Relaxed structures from a DFT study of Te on Si's site at the single Shockley stacking fault (4,2) on (0001) in SiC (P63mc)

They can include metastable forms and reference structures, such as a clean host or a free molecule. Learned potentials proposed many of the starting structures, and made any amorphous part.

A guest at one site (C144Si143Te), relaxed in r2SCAN:
288
Lattice="9.2357 -5.3322 0 0 10.6644 0 -1.5393 -0.8887 30.214" pbc="T T T"
Si 4.618 -2.667 0.005
Si 7.696 -2.667 0.005
Si 0 -0.001 0.005
Si 3.079 -0.001 0.005
Si 6.157 -0.001 0.005
Si 1.539 2.665 0.005
Si 4.618 2.665 0.005
Si 7.696 2.665 0.005
Si 0 5.331 0.005
Si 3.079 5.331 0.005
Si 6.157 5.331 0.005
Si 1.539 7.997 0.005
C 4.619 -2.667 1.895
C 7.697 -2.667 1.895
C 0.001 0 1.895
C 3.08 0 1.895
C 6.158 0 1.895
C 1.54 2.666 1.895
C 4.619 2.666 1.895
C 7.697 2.666 1.895
C 0.001 5.332 1.895
C 3.08 5.332 1.895
C 6.158 5.332 1.895
C 1.54 7.998 1.895
Si 6.158 -3.555 2.522
Si 1.541 -0.889 2.522
Si 4.619 -0.889 2.521
Si 7.698 -0.889 2.522
Si 0.001 1.777 2.522
Si 3.08 1.777 2.521
Si 6.158 1.777 2.522
Si 1.541 4.443 2.521
Si 4.619 4.443 2.522
Si 7.698 4.443 2.521
Si 0.001 7.109 2.522
Si 3.08 7.109 2.522
C 6.16 -3.554 4.406
C 1.542 -0.888 4.406
C 4.621 -0.888 4.406
C 7.699 -0.888 4.406
C 0.003 1.778 4.406
C 3.081 1.778 4.406
C 6.16 1.778 4.406
C 1.542 4.444 4.406
C 4.621 4.444 4.406
C 7.699 4.444 4.406
C 0.003 7.11 4.406
C 3.081 7.11 4.406
Si 7.699 -4.443 5.034
Si 3.082 -1.777 5.034
Si 6.16 -1.777 5.034
Si 1.542 0.889 5.034
Si 4.621 0.889 5.034
Si 7.699 0.889 5.034
Si 0.003 3.556 5.034
Si 3.081 3.556 5.034
Si 6.16 3.556 5.035
Si 1.542 6.222 5.034
Si 4.621 6.222 5.034
Si 0.003 8.888 5.034
C 7.7 -4.442 6.918
C 3.083 -1.776 6.919
C 6.161 -1.776 6.919
C 1.543 0.89 6.918
C 4.622 0.89 6.918
C 7.701 0.89 6.919
C 0.004 3.556 6.919
C 3.082 3.556 6.918
C 6.161 3.556 6.919
C 1.543 6.222 6.919
C 4.622 6.222 6.919
C 0.004 8.889 6.918
Si 4.623 -2.665 7.552
Si 7.701 -2.665 7.551
Si 0.005 0.002 7.552
Si 3.083 0.002 7.552
Si 6.162 0.002 7.552
Si 1.544 2.668 7.552
Si 4.622 2.667 7.551
Si 7.701 2.667 7.552
Si 0.004 5.334 7.552
Si 3.083 5.334 7.552
Si 6.162 5.334 7.552
Si 1.544 8 7.551
C 4.625 -2.664 9.443
C 7.704 -2.665 9.441
C 0.006 0.003 9.442
C 3.085 0.003 9.442
C 6.164 0.002 9.442
C 1.546 2.668 9.442
C 4.623 2.668 9.44
C 7.703 2.668 9.443
C 0.006 5.335 9.443
C 3.085 5.335 9.442
C 6.163 5.335 9.443
C 1.545 8.002 9.441
Si 7.703 -4.441 10.068
Si 3.084 -1.775 10.067
Si 6.166 -1.776 10.067
Si 1.545 0.891 10.069
Si 4.625 0.891 10.067
Si 7.702 0.891 10.07
Si 0.006 3.557 10.067
Si 3.085 3.558 10.067
Si 6.161 3.556 10.067
Si 1.546 6.226 10.067
Si 4.623 6.223 10.07
Si 0.006 8.89 10.068
C 7.702 -4.443 11.956
C 3.085 -1.774 11.954
C 6.169 -1.778 11.951
C 1.545 0.891 11.958
C 4.624 0.889 11.953
C 7.702 0.891 11.957
C 0.007 3.558 11.954
C 3.083 3.559 11.953
C 6.157 3.554 11.95
C 1.546 6.23 11.951
C 4.623 6.223 11.957
C 0.004 8.891 11.956
Si 6.163 -3.554 12.581
Si 1.546 -0.889 12.575
Si 4.63 -0.893 12.568
Si 7.705 -0.888 12.579
Si 0.004 1.782 12.575
Si 3.086 1.781 12.574
Si 6.161 1.779 12.579
Si 4.622 4.445 12.579
Si 7.691 4.439 12.57
Si 1.543 4.454 12.568
Si 0.004 7.113 12.581
Si 3.085 7.115 12.579
C 6.164 -3.557 14.471
C 1.543 -0.889 14.479
C 4.639 -0.898 14.455
C 7.705 -0.889 14.472
C 0.002 1.779 14.479
C 3.086 1.781 14.473
C 6.157 1.774 14.471
C 4.616 4.444 14.471
C 7.679 4.433 14.457
C 1.543 4.465 14.455
C 0.002 7.115 14.471
C 3.083 7.116 14.472
Si -0.026 -0.016 15.038
Si 3.107 -0.008 15.03
Si 1.548 2.693 15.03
Si 4.628 -2.672 15.084
Si 7.693 -2.665 15.091
Si 6.168 -0.002 15.089
Si 4.623 2.668 15.09
Si 7.694 2.657 15.086
Si 0.001 5.343 15.084
Si 3.083 5.341 15.089
Si 6.149 5.333 15.086
Si 1.539 7.993 15.091
C -0.19 -0.111 16.944
C 3.254 -0.085 16.94
C 1.554 2.859 16.94
C 4.636 -2.679 16.982
C 7.703 -2.671 16.993
C 6.182 -0.01 16.985
C 7.675 2.643 16.984
C 4.618 2.665 16.991
C 6.127 5.324 16.984
C -0.001 5.353 16.982
C 3.083 5.357 16.985
C 1.539 8.005 16.993
Te 1.522 0.878 17.531
Si 7.617 -4.44 17.628
Si 3.107 -1.839 17.629
Si 6.158 -1.778 17.615
Si 4.693 0.898 17.626
Si 7.696 0.883 17.611
Si -0.039 3.609 17.629
Si 3.125 3.614 17.626
Si 6.156 3.553 17.618
Si 1.54 6.221 17.615
Si 4.613 6.222 17.611
Si -0.036 8.815 17.628
C 7.682 -4.449 19.52
C 3.074 -1.785 19.52
C 6.151 -1.783 19.517
C 4.615 0.884 19.519
C 7.69 0.883 19.515
C 6.15 3.55 19.519
C -0.008 3.553 19.52
C 3.074 3.553 19.519
C 1.532 6.217 19.517
C 4.61 6.217 19.515
C -0.011 8.876 19.52
C 1.528 0.881 19.629
Si 4.619 -2.676 20.148
Si 7.686 -2.669 20.149
Si 6.159 -0.009 20.147
Si 4.615 2.664 20.15
Si 7.682 2.655 20.149
Si -0.007 5.336 20.148
Si 3.073 5.337 20.147
Si 6.141 5.324 20.149
Si 1.533 7.989 20.149
Si -0.049 -0.029 20.175
Si 3.111 -0.027 20.174
Si 1.533 2.706 20.174
C 4.615 -2.67 22.035
C 7.692 -2.67 22.035
C -0.009 -0.006 22.046
C 3.078 -0.005 22.046
C 6.154 -0.004 22.035
C 1.536 2.667 22.046
C 4.614 2.663 22.035
C 7.691 2.662 22.036
C -0.004 5.33 22.035
C 3.074 5.33 22.035
C 6.151 5.328 22.036
C 1.535 7.995 22.035
Si 6.153 -3.559 22.671
Si 1.535 -0.897 22.674
Si 4.621 -0.896 22.676
Si 7.694 -0.891 22.67
Si -0.008 1.776 22.674
Si 3.079 1.777 22.675
Si 6.153 1.772 22.671
Si 1.536 4.449 22.676
Si 4.612 4.441 22.671
Si 7.685 4.436 22.677
Si -0.005 7.107 22.671
Si 3.076 7.107 22.67
C 6.155 -3.558 24.561
C 1.537 -0.891 24.561
C 4.617 -0.892 24.563
C 7.695 -0.891 24.56
C -0.002 1.775 24.561
C 3.076 1.775 24.562
C 6.154 1.775 24.561
C 1.537 4.443 24.563
C 4.615 4.441 24.561
C 7.693 4.44 24.564
C -0.002 7.108 24.561
C 3.077 7.108 24.56
Si 4.616 -2.669 25.19
Si 7.694 -2.668 25.189
Si -0.003 -0.003 25.19
Si 3.077 -0.003 25.19
Si 6.156 -0.002 25.19
Si 1.537 2.665 25.19
Si 4.616 2.664 25.19
Si 7.694 2.663 25.19
Si -0.003 5.331 25.19
Si 3.077 5.331 25.19
Si 6.154 5.33 25.19
Si 1.537 7.995 25.189
C 4.617 -2.668 27.073
C 7.695 -2.668 27.073
C -0.001 -0.002 27.073
C 3.077 -0.002 27.073
C 6.156 -0.002 27.073
C 1.538 2.664 27.073
C 4.617 2.664 27.073
C 7.695 2.664 27.073
C -0.002 5.331 27.073
C 3.077 5.331 27.073
C 6.155 5.33 27.073
C 1.538 7.997 27.073
Si 7.695 -4.445 27.702
Si 3.077 -1.779 27.702
Si 6.156 -1.779 27.702
Si 1.538 0.887 27.702
Si 4.617 0.887 27.702
Si 7.695 0.887 27.702
Si -0.001 3.553 27.702
Si 3.078 3.553 27.702
Si 6.156 3.553 27.702
Si 1.538 6.219 27.702
Si 4.617 6.219 27.702
Si -0.001 8.885 27.701
C 7.696 -4.445 29.585
C 3.078 -1.779 29.585
C 6.157 -1.779 29.585
C 1.539 0.888 29.585
C 4.618 0.888 29.585
C 7.696 0.888 29.586
C 0 3.554 29.585
C 3.078 3.554 29.585
C 6.157 3.554 29.586
C 1.539 6.22 29.585
C 4.618 6.22 29.586
C 0 8.886 29.585

A guest at one site (C144Si143Te), relaxed in r2SCAN:
288
Lattice="9.2357 -5.3322 0 0 10.6644 0 -1.5393 -0.8887 30.214" pbc="T T T"
Si 7.692 -2.669 0.007
Si 3.075 -0.003 0.006
Si 6.153 -0.003 0.006
Si 9.232 -0.003 0.007
Si 1.536 2.663 0.006
Si 4.614 2.663 0.006
Si 7.693 2.663 0.007
Si 3.075 5.329 0.006
Si 6.153 5.329 0.007
Si 9.232 5.329 0.006
Si 1.536 7.995 0.007
Si 4.614 7.995 0.007
C 4.617 -2.667 1.897
C 7.696 -2.667 1.897
C -0.001 -0.002 1.897
C 3.078 -0.001 1.897
C 6.156 -0.001 1.897
C 1.539 2.665 1.897
C 4.617 2.665 1.896
C 7.696 2.665 1.897
C -0.001 5.33 1.897
C 3.078 5.331 1.897
C 6.156 5.331 1.897
C 1.539 7.997 1.897
Si 6.157 -3.556 2.521
Si 1.539 -0.89 2.521
Si 4.618 -0.89 2.521
Si 7.696 -0.89 2.521
Si 0 1.776 2.521
Si 3.078 1.776 2.521
Si 6.157 1.776 2.521
Si 1.539 4.442 2.521
Si 4.618 4.442 2.521
Si 7.696 4.442 2.52
Si 0 7.108 2.521
Si 3.078 7.108 2.521
C 6.159 -3.554 4.405
C 1.542 -0.888 4.405
C 4.62 -0.888 4.405
C 7.699 -0.888 4.405
C 0.002 1.778 4.405
C 3.081 1.778 4.405
C 6.16 1.778 4.405
C 1.542 4.444 4.405
C 4.62 4.444 4.405
C 7.699 4.444 4.405
C 0.002 7.11 4.405
C 3.081 7.11 4.405
Si 7.699 -4.443 5.031
Si 3.082 -1.777 5.031
Si 6.16 -1.777 5.031
Si 1.542 0.889 5.031
Si 4.621 0.89 5.031
Si 7.699 0.89 5.031
Si 0.003 3.556 5.031
Si 3.082 3.556 5.031
Si 6.16 3.556 5.031
Si 1.542 6.222 5.031
Si 4.621 6.221 5.031
Si 0.003 8.888 5.031
C 7.702 -4.442 6.915
C 3.085 -1.775 6.915
C 6.163 -1.775 6.916
C 1.545 0.891 6.916
C 4.624 0.891 6.916
C 7.702 0.891 6.916
C 0.006 3.557 6.915
C 3.085 3.557 6.916
C 6.163 3.557 6.916
C 1.545 6.224 6.916
C 4.623 6.223 6.916
C 0.005 8.889 6.915
Si 4.624 -2.664 7.546
Si 7.704 -2.664 7.544
Si 0.006 0.002 7.546
Si 3.085 0.003 7.546
Si 6.164 0.002 7.547
Si 1.546 2.669 7.546
Si 4.625 2.669 7.546
Si 7.702 2.668 7.547
Si 0.006 5.335 7.546
Si 3.085 5.335 7.547
Si 6.163 5.334 7.547
Si 1.545 8.002 7.544
C 4.628 -2.663 9.436
C 7.708 -2.664 9.432
C 0.008 0.004 9.436
C 3.088 0.005 9.436
C 6.167 0.003 9.437
C 1.549 2.671 9.436
C 4.628 2.671 9.437
C 7.704 2.67 9.438
C 0.009 5.337 9.436
C 3.087 5.338 9.437
C 6.165 5.335 9.438
C 1.548 8.006 9.432
Si 7.705 -4.44 10.059
Si 3.088 -1.773 10.059
Si 6.171 -1.777 10.056
Si 1.549 0.893 10.059
Si 4.628 0.894 10.06
Si 7.706 0.893 10.063
Si 0.01 3.56 10.059
Si 3.089 3.559 10.06
Si 6.166 3.559 10.065
Si 1.548 6.232 10.056
Si 4.627 6.225 10.063
Si 0.008 8.891 10.059
C 7.706 -4.441 11.944
C 3.093 -1.77 11.944
C 6.18 -1.78 11.936
C 1.55 0.894 11.944
C 4.631 0.895 11.945
C 0.015 3.562 11.944
C 3.091 3.562 11.945
C 1.549 6.24 11.936
C 0.008 8.892 11.944
C 7.708 0.893 11.951
C 6.168 3.56 11.953
C 4.628 6.227 11.951
Si 6.17 -3.552 12.575
Si 1.546 -0.886 12.564
Si 4.648 -0.889 12.553
Si 7.711 -0.885 12.575
Si 0.007 1.781 12.564
Si 3.09 1.783 12.568
Si 6.169 1.781 12.579
Si 7.708 4.449 12.578
Si 1.555 4.468 12.553
Si 4.628 4.45 12.579
Si 0.01 7.118 12.575
Si 3.09 7.119 12.575
C 1.548 -0.89 14.45
C 4.666 -0.896 14.424
C 0.004 1.784 14.45
C 1.558 4.488 14.424
C 6.173 -3.555 14.466
C 7.716 -0.885 14.466
C 3.081 1.778 14.466
C 6.17 1.783 14.468
C 4.629 4.45 14.468
C 7.712 4.451 14.47
C 0.009 7.122 14.466
C 3.093 7.123 14.466
Si 3.117 -0.041 15.009
Si 1.524 2.719 15.009
Si 4.637 -2.664 15.091
Si 7.709 -2.66 15.094
Si 0.021 0.011 15.079
Si 6.178 0.004 15.089
Si 4.629 2.672 15.09
Si 7.705 2.676 15.097
Si 0.012 5.346 15.091
Si 3.094 5.347 15.089
Si 6.171 5.334 15.097
Si 1.552 8.004 15.094
C 3.26 -0.205 16.836
C 1.453 2.925 16.836
C 4.656 -2.704 16.987
C 7.692 -2.664 16.99
C -0.002 -0.002 16.98
C 6.182 0.002 16.986
C 4.62 2.666 16.971
C 7.701 2.683 16.99
C 6.175 5.327 16.99
C -0.013 5.383 16.987
C 3.093 5.351 16.986
C 1.54 7.992 16.99
Si 7.701 -4.436 17.632
Si 3.112 -1.864 17.603
Si 6.16 -1.778 17.62
Si 4.631 0.884 17.613
Si 7.695 0.913 17.62
Si -0.058 3.626 17.603
Si 3.082 3.567 17.613
Si 6.16 3.555 17.611
Si 1.541 6.222 17.62
Si 4.639 6.206 17.62
Si 0.009 8.886 17.632
Te 1.832 1.057 17.715
C 7.685 -4.452 19.531
C 3.072 -1.787 19.513
C 6.15 -1.785 19.52
C 4.6 0.867 19.519
C 7.684 0.885 19.521
C 3.052 3.548 19.519
C 6.142 3.545 19.514
C -0.01 3.552 19.513
C 1.53 6.218 19.52
C 4.609 6.21 19.521
C -0.012 8.88 19.531
C 1.482 0.855 19.782
Si 4.614 -2.677 20.147
Si 7.687 -2.672 20.15
Si 6.149 -0.011 20.149
Si 4.599 2.654 20.137
Si 7.679 2.656 20.149
Si -0.011 5.333 20.147
Si 3.066 5.329 20.149
Si 6.141 5.32 20.149
Si 1.53 7.991 20.15
Si -0.065 -0.038 20.22
Si 3.092 -0.035 20.218
Si 1.516 2.694 20.218
C 4.609 -2.675 22.038
C 7.687 -2.674 22.04
C 6.147 -0.011 22.04
C 4.602 2.656 22.032
C 7.68 2.658 22.04
C -0.011 5.327 22.038
C 3.065 5.327 22.04
C 6.142 5.321 22.04
C 1.529 7.992 22.04
C -0.036 -0.022 22.092
C 3.077 -0.019 22.081
C 1.523 2.672 22.081
Si 6.146 -3.566 22.672
Si 1.522 -0.903 22.692
Si 4.618 -0.904 22.69
Si 7.687 -0.895 22.673
Si -0.02 1.768 22.692
Si 3.07 1.772 22.686
Si 6.143 1.767 22.67
Si 4.602 4.435 22.67
Si 7.668 4.426 22.698
Si 1.527 4.45 22.69
Si -0.014 7.104 22.672
Si 3.069 7.103 22.673
C 6.148 -3.564 24.566
C 1.528 -0.897 24.578
C 4.613 -0.899 24.576
C 7.688 -0.896 24.566
C -0.012 1.77 24.578
C 3.069 1.771 24.573
C 6.145 1.769 24.565
C 1.529 4.443 24.576
C 4.605 4.436 24.565
C 7.677 4.431 24.582
C -0.011 7.104 24.566
C 3.07 7.104 24.566
Si 4.61 -2.675 25.195
Si 7.685 -2.672 25.195
Si -0.014 -0.009 25.198
Si 3.071 -0.008 25.196
Si 6.15 -0.007 25.194
Si 1.529 2.662 25.196
Si 4.609 2.66 25.193
Si 7.683 2.656 25.196
Si -0.011 5.328 25.195
Si 3.07 5.328 25.194
Si 6.143 5.324 25.196
Si 1.529 7.99 25.195
C 4.611 -2.673 27.08
C 7.688 -2.671 27.08
C -0.008 -0.006 27.082
C 3.072 -0.005 27.08
C 6.151 -0.005 27.079
C 1.532 2.661 27.08
C 4.611 2.661 27.078
C 7.689 2.658 27.081
C -0.008 5.328 27.08
C 3.072 5.328 27.079
C 6.148 5.328 27.081
C 1.532 7.992 27.08
Si 7.688 -4.448 27.706
Si 3.072 -1.783 27.705
Si 6.15 -1.782 27.706
Si 1.532 0.884 27.705
Si 4.612 0.884 27.705
Si 7.69 0.883 27.707
Si 6.15 3.55 27.705
Si -0.007 3.55 27.705
Si 3.072 3.55 27.705
Si 1.532 6.215 27.706
Si 4.611 6.216 27.707
Si -0.007 8.881 27.706
C 7.692 -4.447 29.59
C 3.074 -1.781 29.59
C 6.153 -1.781 29.59
C 1.535 0.885 29.59
C 4.614 0.885 29.59
C 7.692 0.885 29.591
C -0.004 3.551 29.59
C 3.075 3.551 29.59
C 6.153 3.551 29.59
C 1.535 6.217 29.59
C 4.613 6.218 29.591
C -0.004 8.883 29.59

A guest at one site (C144Si143Te), relaxed in r2SCAN:
288
Lattice="9.2357 -5.3322 0 0 10.6644 0 -1.5393 -0.8887 30.214" pbc="T T T"
Si 4.623 -2.669 0.008
Si 7.702 -2.668 0.007
Si 0.006 -0.002 0.007
Si 3.084 -0.002 0.007
Si 6.163 -0.002 0.007
Si 1.545 2.664 0.007
Si 4.624 2.664 0.007
Si 7.702 2.664 0.008
Si 0.005 5.33 0.007
Si 3.084 5.33 0.007
Si 6.163 5.33 0.008
Si 1.545 7.996 0.008
C 4.621 -2.667 1.898
C 7.699 -2.667 1.898
C 0.003 -0.001 1.897
C 3.081 -0.001 1.897
C 6.16 -0.001 1.897
C 1.542 2.665 1.897
C 4.621 2.665 1.897
C 7.699 2.666 1.898
C 0.003 5.332 1.898
C 3.081 5.331 1.897
C 6.16 5.331 1.898
C 1.542 7.998 1.898
Si 6.159 -3.555 2.521
Si 1.542 -0.889 2.521
Si 4.62 -0.889 2.521
Si 7.699 -0.889 2.521
Si 0.002 1.777 2.521
Si 3.081 1.777 2.521
Si 6.159 1.777 2.521
Si 1.541 4.443 2.521
Si 4.62 4.443 2.521
Si 7.699 4.443 2.521
Si 0.002 7.109 2.521
Si 3.081 7.109 2.521
C 6.157 -3.554 4.406
C 1.539 -0.887 4.406
C 4.618 -0.888 4.405
C 7.696 -0.887 4.406
C 0 1.779 4.406
C 3.078 1.779 4.406
C 6.157 1.779 4.406
C 1.539 4.445 4.406
C 4.617 4.445 4.406
C 7.696 4.445 4.406
C -0.001 7.111 4.406
C 3.078 7.111 4.406
Si 7.695 -4.442 5.032
Si 3.078 -1.776 5.031
Si 6.156 -1.776 5.032
Si 1.538 0.89 5.032
Si 4.617 0.89 5.031
Si 7.695 0.89 5.032
Si -0.001 3.556 5.032
Si 3.077 3.556 5.031
Si 6.156 3.556 5.032
Si 1.538 6.222 5.032
Si 4.617 6.222 5.032
Si -0.001 8.889 5.031
C 7.692 -4.44 6.917
C 3.076 -1.774 6.916
C 6.153 -1.774 6.916
C 1.536 0.892 6.916
C 4.615 0.891 6.916
C 7.693 0.892 6.916
C -0.004 3.558 6.917
C 3.074 3.558 6.915
C 6.153 3.558 6.916
C 1.536 6.224 6.916
C 4.614 6.224 6.916
C -0.004 8.89 6.915
Si 4.615 -2.663 7.547
Si 7.692 -2.662 7.547
Si -0.004 0.004 7.546
Si 3.075 0.003 7.546
Si 6.154 0.003 7.547
Si 1.535 2.67 7.546
Si 4.612 2.669 7.544
Si 7.692 2.669 7.546
Si -0.004 5.336 7.547
Si 3.075 5.336 7.546
Si 6.153 5.335 7.547
Si 1.535 8.003 7.545
C 4.613 -2.662 9.439
C 7.688 -2.661 9.437
C -0.008 0.005 9.437
C 3.072 0.005 9.437
C 6.152 0.004 9.439
C 1.532 2.671 9.437
C 4.608 2.669 9.433
C 7.689 2.67 9.437
C -0.006 5.338 9.438
C 3.072 5.338 9.437
C 6.15 5.336 9.438
C 1.533 8.007 9.433
Si 7.689 -4.437 10.061
Si 3.073 -1.773 10.06
Si 6.15 -1.772 10.066
Si 1.532 0.894 10.059
Si 4.612 0.892 10.06
Si 7.69 0.894 10.064
Si -0.008 3.56 10.061
Si 3.071 3.56 10.059
Si 6.145 3.556 10.056
Si 1.533 6.232 10.056
Si 4.611 6.226 10.064
Si -0.008 8.892 10.059
C 7.685 -4.437 11.946
C 3.073 -1.771 11.945
C 1.531 0.894 11.945
C 4.611 0.892 11.945
C -0.01 3.562 11.946
C 3.066 3.563 11.944
C 6.136 3.553 11.937
C 1.531 6.241 11.937
C -0.013 8.895 11.944
C 6.148 -1.771 11.954
C 7.688 0.895 11.951
C 4.609 6.226 11.951
Si 6.147 -3.55 12.58
Si 1.534 -0.885 12.564
Si 4.608 -0.882 12.578
Si 7.689 -0.881 12.58
Si -0.009 1.784 12.569
Si 3.073 1.781 12.564
Si 6.146 1.781 12.576
Si 4.605 4.448 12.576
Si 7.668 4.444 12.553
Si 1.526 4.469 12.554
Si -0.01 7.12 12.576
Si 3.071 7.119 12.576
C 7.65 4.437 14.424
C 1.523 4.488 14.425
C 6.147 -3.549 14.469
C 1.533 -0.889 14.45
C 4.604 -0.88 14.47
C 7.687 -0.881 14.469
C -0.001 1.779 14.466
C 3.077 1.785 14.45
C 6.143 1.778 14.466
C 4.6 4.448 14.467
C -0.012 7.124 14.467
C 3.071 7.123 14.466
Si -0.037 -0.04 15.01
Si 1.556 2.719 15.01
Si 4.611 -2.655 15.098
Si 7.686 -2.659 15.09
Si 3.059 0.012 15.08
Si 6.145 0.002 15.098
Si 4.608 2.673 15.095
Si 7.679 2.669 15.091
Si -0.013 5.348 15.089
Si 3.068 5.347 15.091
Si 6.138 5.337 15.09
Si 1.529 8.005 15.095
C -0.179 -0.204 16.836
C 1.627 2.925 16.836
C 7.695 -2.664 16.972
C 4.614 -2.649 16.991
C 3.082 -0.001 16.981
C 6.141 -0.005 16.991
C 7.66 2.629 16.988
C 4.624 2.669 16.99
C 6.134 5.335 16.986
C -0.013 5.352 16.986
C 3.093 5.383 16.988
C 1.54 7.993 16.99
Si 7.686 -4.446 17.614
Si 3.07 -1.777 17.632
Si 6.156 -1.776 17.612
Si 4.614 0.896 17.632
Si 7.677 0.875 17.62
Si -0.002 3.567 17.614
Si 3.138 3.626 17.603
Si 6.155 3.555 17.621
Si 1.539 6.223 17.621
Si 4.621 6.246 17.62
Si -0.031 8.801 17.603
Te 1.245 1.06 17.717
C 7.716 -4.464 19.52
C 3.092 -1.783 19.532
C 6.173 -1.786 19.515
C 4.63 0.881 19.532
C 7.706 0.879 19.521
C 0.028 3.55 19.52
C 6.165 3.548 19.521
C 3.09 3.553 19.514
C 1.55 6.219 19.521
C 4.632 6.218 19.521
C 0.008 8.879 19.514
C 1.598 0.855 19.783
Si 4.637 -2.675 20.149
Si 7.717 -2.677 20.138
Si 6.175 -0.011 20.149
Si 7.702 2.656 20.147
Si 0.014 5.33 20.149
Si 3.09 5.334 20.147
Si 6.167 5.322 20.149
Si -0.012 -0.034 20.218
Si 3.145 -0.038 20.221
Si 1.563 2.695 20.219
Si 4.629 2.661 20.15
Si 1.55 7.992 20.15
C 4.636 -2.674 22.041
C 7.714 -2.675 22.033
C 6.173 -0.011 22.041
C 4.629 2.659 22.041
C 7.707 2.658 22.039
C 0.015 5.328 22.041
C 3.091 5.328 22.039
C 6.169 5.322 22.041
C 1.552 7.993 22.041
C 0.004 -0.018 22.082
C 3.116 -0.021 22.092
C 1.557 2.673 22.082
Si 6.173 -3.565 22.671
Si 1.559 -0.902 22.692
Si 4.648 -0.905 22.698
Si 7.713 -0.896 22.671
Si 0.01 1.772 22.687
Si 3.1 1.768 22.692
Si 6.17 1.767 22.672
Si 4.629 4.438 22.673
Si 7.698 4.429 22.69
Si 1.553 4.451 22.691
Si 0.011 7.104 22.673
Si 3.094 7.105 22.672
C 6.171 -3.563 24.565
C 1.552 -0.896 24.578
C 4.639 -0.9 24.583
C 7.711 -0.895 24.565
C 0.011 1.772 24.574
C 3.093 1.771 24.578
C 6.168 1.77 24.566
C 1.552 4.444 24.577
C 4.628 4.438 24.567
C 7.703 4.434 24.577
C 0.011 7.105 24.567
C 3.092 7.105 24.566
Si 4.633 -2.675 25.197
Si 7.707 -2.671 25.194
Si 0.01 -0.007 25.197
Si 3.094 -0.008 25.199
Si 6.173 -0.007 25.197
Si 1.551 2.663 25.197
Si 4.631 2.661 25.196
Si 7.706 2.658 25.196
Si 0.011 5.329 25.195
Si 3.091 5.329 25.196
Si 6.166 5.326 25.195
Si 1.551 7.991 25.196
C 4.627 -2.673 27.082
C 7.705 -2.67 27.079
C 0.008 -0.005 27.081
C 3.089 -0.005 27.082
C 6.168 -0.004 27.082
C 1.548 2.662 27.081
C 4.628 2.662 27.08
C 7.705 2.661 27.081
C 0.008 5.329 27.08
C 3.089 5.329 27.081
C 6.165 5.328 27.08
C 1.549 7.993 27.08
Si 7.704 -4.447 27.706
Si 3.088 -1.783 27.706
Si 6.166 -1.781 27.706
Si 1.548 0.885 27.706
Si 4.628 0.885 27.706
Si 7.705 0.885 27.708
Si 0.008 3.551 27.706
Si 3.088 3.551 27.706
Si 6.166 3.551 27.706
Si 1.548 6.216 27.706
Si 4.627 6.216 27.708
Si 0.009 8.882 27.706
C 7.702 -4.446 29.59
C 3.085 -1.78 29.591
C 6.163 -1.78 29.591
C 1.545 0.886 29.59
C 4.624 0.886 29.591
C 7.703 0.886 29.592
C 0.006 3.552 29.59
C 3.085 3.552 29.59
C 6.163 3.552 29.591
C 1.545 6.218 29.591
C 4.624 6.218 29.592
C 0.006 8.884 29.59
